Relaxed structures: Ag2PbSnO4

Hydrostatic pressure was applied to Ag2PbSnO4. The atoms and the lattice relaxed at each pressure.

Ag2PbSnO4 (P-6m2), at 3 GPa, relaxed in r2SCAN (VASP) (doubtful):
{"group": "P-6m2", "cell": {"a": 3.9, "c": 9.87}, "sites": [["Ag", "2h", "1/3", "2/3", 0.2658], ["O", "1c", "1/3", "2/3", 0], ["O", "1d", "1/3", "2/3", 0.5], ["O", "2g", 0, 0, 0.1967], ["Pb", "1b", 0, 0, 0.5], ["Sn", "1a", 0, 0, 0]]}

Ag2PbSnO4 (P-6m2), at 3 GPa, relaxed in PBEsol (VASP):
{"group": "P-6m2", "cell": {"a": 3.889, "c": 9.75}, "sites": [["Ag", "2h", "1/3", "2/3", 0.2662], ["O", "1c", "1/3", "2/3", 0], ["O", "1d", "1/3", "2/3", 0.5], ["O", "2g", 0, 0, 0.2], ["Pb", "1b", 0, 0, 0.5], ["Sn", "1a", 0, 0, 0]]}

Ag2PbSnO4 (P-6m2), at 6 GPa, relaxed in r2SCAN (VASP):
{"group": "P-6m2", "cell": {"a": 3.864, "c": 9.798}, "sites": [["Ag", "2h", "1/3", "2/3", 0.2668], ["O", "1c", "1/3", "2/3", 0], ["O", "1d", "1/3", "2/3", 0.5], ["O", "2g", 0, 0, 0.1975], ["Pb", "1b", 0, 0, 0.5], ["Sn", "1a", 0, 0, 0]]}

Ag2PbSnO4 (P-6m2), at 6 GPa, relaxed in PBEsol (VASP):
{"group": "P-6m2", "cell": {"a": 3.851, "c": 9.686}, "sites": [["Ag", "2h", "1/3", "2/3", 0.267], ["O", "1c", "1/3", "2/3", 0], ["O", "1d", "1/3", "2/3", 0.5], ["O", "2g", 0, 0, 0.2007], ["Pb", "1b", 0, 0, 0.5], ["Sn", "1a", 0, 0, 0]]}

Ag2PbSnO4 (P-6m2), at 9 GPa, relaxed in r2SCAN (VASP):
{"group": "P-6m2", "cell": {"a": 3.831, "c": 9.738}, "sites": [["Ag", "2h", "1/3", "2/3", 0.2675], ["O", "1c", "1/3", "2/3", 0], ["O", "1d", "1/3", "2/3", 0.5], ["O", "2g", 0, 0, 0.1983], ["Pb", "1b", 0, 0, 0.5], ["Sn", "1a", 0, 0, 0]]}

Ag2PbSnO4 (P-6m2), at 9 GPa, relaxed in PBEsol (VASP):
{"group": "P-6m2", "cell": {"a": 3.819, "c": 9.623}, "sites": [["Ag", "2h", "1/3", "2/3", 0.2674], ["O", "1c", "1/3", "2/3", 0], ["O", "1d", "1/3", "2/3", 0.5], ["O", "2g", 0, 0, 0.2016], ["Pb", "1b", 0, 0, 0.5], ["Sn", "1a", 0, 0, 0]]}

Ag2PbSnO4 (P-6m2), at 12 GPa, relaxed in r2SCAN (VASP):
{"group": "P-6m2", "cell": {"a": 3.802, "c": 9.681}, "sites": [["Ag", "2h", "1/3", "2/3", 0.2681], ["O", "1c", "1/3", "2/3", 0], ["O", "1d", "1/3", "2/3", 0.5], ["O", "2g", 0, 0, 0.1989], ["Pb", "1b", 0, 0, 0.5], ["Sn", "1a", 0, 0, 0]]}

Ag2PbSnO4 (P-6m2), at 12 GPa, relaxed in PBEsol (VASP):
{"group": "P-6m2", "cell": {"a": 3.788, "c": 9.575}, "sites": [["Ag", "2h", "1/3", "2/3", 0.268], ["O", "1c", "1/3", "2/3", 0], ["O", "1d", "1/3", "2/3", 0.5], ["O", "2g", 0, 0, 0.2021], ["Pb", "1b", 0, 0, 0.5], ["Sn", "1a", 0, 0, 0]]}
